Relaxed point defects in TlTb5Te4 (I4/m)

Each is one defect in a periodic cell, named by the atoms that it adds and removes. Nearby atoms may have rearranged, and its site needn't be the most stable one. Unless it was free, the lattice is the bulk crystal's, which may come from another functional.

One interstitial Ga atom (GaTb35Te28Tl7), relaxed in r2SCAN+rVV10 with the lattice free:
71
Lattice="-0.022 -9.7731 -0.0437 9.7981 0.0221 0.0023 14.6691 -14.5295 21.5487" pbc="T T T"
Tl 9.795 -9.69 0.039
Tb 8.838 -2.753 0
Te 5.856 -1.842 -0.004
Tb 2.871 -0.876 0.015
Tb 5.848 -11.762 3.026
Te 2.956 -10.657 3.042
Te 6.834 -8.765 3.023
Tb 3.942 -7.663 3.025
Te 10.747 -6.737 3.038
Tb 7.754 -5.771 3.037
Tl 4.906 -4.822 3.028
Tb 11.862 -3.853 3.04
Tb 9.798 -9.695 3.078
Te 8.871 -2.884 3.064
Te 11.72 -13.654 6.079
Tb 8.833 -12.552 6.095
Te 5.837 -11.65 6.095
Tb 12.642 -10.664 6.117
Tl 9.796 -9.71 6.132
Tb 6.953 -8.763 6.095
Te 13.752 -7.772 6.093
Tb 10.756 -6.868 6.111
Te 7.864 -5.77 6.116
Tb 4.902 -4.835 6.104
Tl 14.68 -14.601 9.126
Tb 13.727 -7.672 9.149
Tb 7.735 -15.576 9.151
Tb 11.833 -13.645 9.158
Te 8.839 -12.684 9.171
Tb 15.648 -11.757 9.168
Te 12.756 -10.664 9.193
Tb 9.795 -9.722 9.191
Te 6.83 -8.784 9.163
Te 10.746 -6.762 9.196
Te 13.73 -17.566 12.154
Tb 10.724 -16.675 12.238
Te 17.638 -15.546 12.24
Tb 14.685 -14.626 12.178
Te 11.718 -13.685 12.245
Tb 8.841 -12.578 12.244
Te 15.629 -11.676 12.248
Tb 16.755 -8.784 12.236
Tb 12.633 -10.679 12.278
Tl 9.8 -9.742 12.254
Te 16.636 -18.642 15.179
Tb 13.548 -17.619 15.17
Tl 14.579 -14.504 15.231
Tb 19.563 -19.463 15.309
Te 10.713 -16.533 15.332
Tb 17.619 -15.565 15.33
Tb 11.735 -13.636 15.338
Tb 15.644 -11.725 15.338
Te 18.596 -12.636 15.357
Te 12.713 -10.745 15.365
Ga 15.412 -16.36 16.796
Tb 16.741 -18.289 18.337
Tb 18.629 -22.162 18.417
Te 15.63 -21.208 18.399
Tb 12.581 -20.352 18.418
Tl 19.561 -19.341 18.4
Tb 20.485 -16.507 18.449
Te 21.524 -13.536 18.446
Te 13.571 -17.472 18.503
Te 17.746 -15.272 18.551
Tb 14.688 -14.34 18.634
Tb 21.618 -23.248 21.499
Te 18.626 -22.281 21.503
Tb 15.625 -21.394 21.512
Te 22.53 -20.275 21.509
Tb 19.569 -19.332 21.504
Te 16.611 -18.397 21.476
